Relaxed structures: Im-3m W(110) on I4/mmm Ba2ZnN2(110)

10 cells of W(110) on 2 of Ba2ZnN2(110), with [3-3-1] along [1-1-1]; the film is strained by +4.2% and +3.0% in the plane and −2.6% along its normal. The learned potential PET-MAD placed the film on the substrate, for up to three pairs of terminations. DFT then relaxed up to 6 Å on each side of the interface, with the rest of the substrate held and the rest of the film rigid, and the same atoms of each slab alone.

The interface (Ba32N32W60Zn16), relaxed in r2SCAN+rVV10:
140
Lattice="2.9315 6.4571 0 -8.7945 6.4571 0 0 0 48" pbc="T T F"
Ba 0 2.092 6.952
Ba -2.93 4.366 6.952
Zn -5.873 6.453 6.98
Zn -0.01 6.453 6.98
Ba -2.931 8.55 6.952
Ba -5.862 10.823 6.952
N -5.887 4.637 7.096
N -0.024 4.637 7.096
N -5.868 8.268 7.092
N -0.005 8.268 7.092
N -0.006 1.819 9.769
N -2.942 4.638 9.77
Zn -2.937 6.457 9.776
Zn 2.926 6.457 9.776
N -2.938 8.277 9.769
N -5.874 11.095 9.77
Ba -5.866 4.459 9.866
Ba -0.003 4.459 9.866
Ba -5.864 8.46 9.864
Ba -0.001 8.46 9.864
Ba 0 2.006 12.783
Ba -2.931 4.451 12.783
N -5.863 4.633 12.783
N 0 4.633 12.783
Zn -5.863 6.457 12.783
Zn 0 6.457 12.783
N -5.863 8.281 12.783
N 0 8.281 12.783
Ba -2.931 8.463 12.783
Ba -5.863 10.908 12.783
Zn 0 0 15.714
N 0 1.824 15.714
Ba -5.863 4.451 15.714
Ba 0 4.451 15.714
N -2.931 4.633 15.714
Zn -2.931 6.457 15.714
N -2.931 8.281 15.714
Ba -5.863 8.463 15.714
Ba 0 8.463 15.714
N -5.863 11.09 15.714
Ba 0 2.006 18.646
Ba -2.931 4.451 18.646
N -5.863 4.633 18.646
N 0 4.633 18.646
Zn -5.863 6.457 18.646
Zn 0 6.457 18.646
N -5.863 8.281 18.646
N 0 8.281 18.646
Ba -2.931 8.463 18.646
Ba -5.863 10.908 18.646
Zn 0 0 21.578
N 0 1.824 21.578
Ba -5.863 4.451 21.578
Ba 0 4.451 21.578
N -2.931 4.633 21.578
Zn -2.931 6.457 21.578
N -2.931 8.281 21.578
Ba -5.863 8.463 21.578
Ba 0 8.463 21.578
N -5.863 11.09 21.578
Ba -0.001 2.044 24.343
Ba -2.968 4.551 24.305
Zn -0.011 6.55 24.434
Ba -5.867 11.042 24.38
N -0.086 4.711 24.513
N -5.95 8.422 24.486
N -0.002 8.38 24.542
Ba -2.961 8.511 24.521
N -5.871 4.722 24.557
Zn -5.897 6.577 24.555
Ba -0.408 5.267 27.35
Ba -6.354 8.83 27.314
Ba -2.375 2.131 27.38
Ba -5.608 4.8 27.362
Zn -3.589 7.453 28.131
N -1.6 7.455 28.232
Zn -5.894 12.768 28.214
N 0.669 3.509 29.113
N -4.693 10.854 29.107
N -2.469 4.228 29.157
W -1.774 7.307 30.102
W -6.433 10.55 30.21
W -3.318 9.794 30.341
W 0.413 1.967 30.371
W -0.715 4.62 30.397
W -3.836 5.249 30.358
W -7.148 5.988 30.395
W 1.328 6.615 30.416
W -5.075 7.693 30.359
W -2.787 2.665 30.487
W -1.169 2.378 32.531
W 0.88 4.302 32.529
W -2.356 4.993 32.519
W -5.569 5.573 32.515
W -0.309 6.874 32.547
W -3.547 7.516 32.502
W -6.764 8.197 32.497
W -1.522 9.44 32.492
W -4.711 10.101 32.486
W -5.863 12.67 32.512
W 0.44 2.03 34.693
W -2.801 2.699 34.684
W -0.743 4.622 34.715
W -3.972 5.26 34.693
W -7.187 5.908 34.682
W 1.305 6.562 34.696
W -1.919 7.207 34.688
W -5.14 7.855 34.683
W -3.101 9.781 34.691
W -6.317 10.433 34.702
W -1.188 2.36 36.869
W 0.864 4.298 36.869
W -2.36 4.943 36.869
W -5.585 5.589 36.869
W -0.308 6.88 36.869
W -3.533 7.526 36.869
W -6.758 8.172 36.869
W -1.481 9.463 36.869
W -4.705 10.109 36.869
W -5.878 12.692 36.869
W 0.426 2.035 39.048
W -2.798 2.68 39.048
W -0.746 4.618 39.048
W -3.971 5.263 39.048
W -7.196 5.909 39.048
W 1.306 6.555 39.048
W -1.919 7.2 39.048
W -5.144 7.846 39.048
W -3.092 9.783 39.048
W -6.316 10.429 39.048
W -1.183 2.353 41.128
W 0.869 4.29 41.128
W -2.355 4.936 41.128
W -5.58 5.581 41.128
W -0.303 6.873 41.128
W -3.528 7.519 41.128
W -6.753 8.164 41.128
W -1.476 9.456 41.128
W -4.701 10.101 41.128
W -5.873 12.684 41.128

The strained slab of Im-3m W(110) alone (W60), relaxed in r2SCAN+rVV10:
60
Lattice="2.9315 6.4571 0 -8.7945 6.4571 0 0 0 24" pbc="T T F"
W 0.374 2.272 6.632
W -2.85 2.917 6.632
W -0.798 4.854 6.632
W -4.023 5.5 6.632
W -7.248 6.146 6.632
W 1.254 6.791 6.632
W -1.971 7.437 6.632
W -5.196 8.083 6.632
W -3.143 10.02 6.632
W -6.368 10.666 6.632
W -1.239 2.593 8.713
W 0.813 4.531 8.713
W -2.412 5.176 8.713
W -5.637 5.822 8.713
W 2.865 6.468 8.713
W -0.36 7.113 8.713
W -3.585 7.759 8.713
W -6.809 8.405 8.713
W -1.533 9.696 8.713
W -4.757 10.342 8.713
W 0.373 2.271 10.91
W -2.852 2.917 10.91
W -0.8 4.854 10.91
W -4.025 5.499 10.91
W -7.249 6.145 10.91
W 1.252 6.791 10.91
W -1.973 7.436 10.91
W -5.197 8.082 10.91
W -3.145 10.019 10.91
W -6.37 10.665 10.91
W -1.24 2.594 13.088
W 0.812 4.531 13.088
W -2.413 5.177 13.088
W -5.637 5.823 13.088
W 2.864 6.468 13.088
W -0.361 7.114 13.088
W -3.585 7.76 13.088
W -6.81 8.405 13.088
W -1.533 9.697 13.088
W -4.758 10.343 13.088
W 0.374 2.268 15.268
W -2.851 2.914 15.268
W -0.799 4.851 15.268
W -4.023 5.497 15.268
W -7.248 6.143 15.268
W 1.253 6.788 15.268
W -1.971 7.434 15.268
W -5.196 8.08 15.268
W -3.144 10.017 15.268
W -6.369 10.663 15.268
W -1.235 2.587 17.347
W 0.817 4.524 17.347
W -2.408 5.17 17.347
W -5.632 5.815 17.347
W 2.869 6.461 17.347
W -0.356 7.107 17.347
W -3.58 7.752 17.347
W -6.805 8.398 17.347
W -1.528 9.69 17.347
W -4.753 10.335 17.347
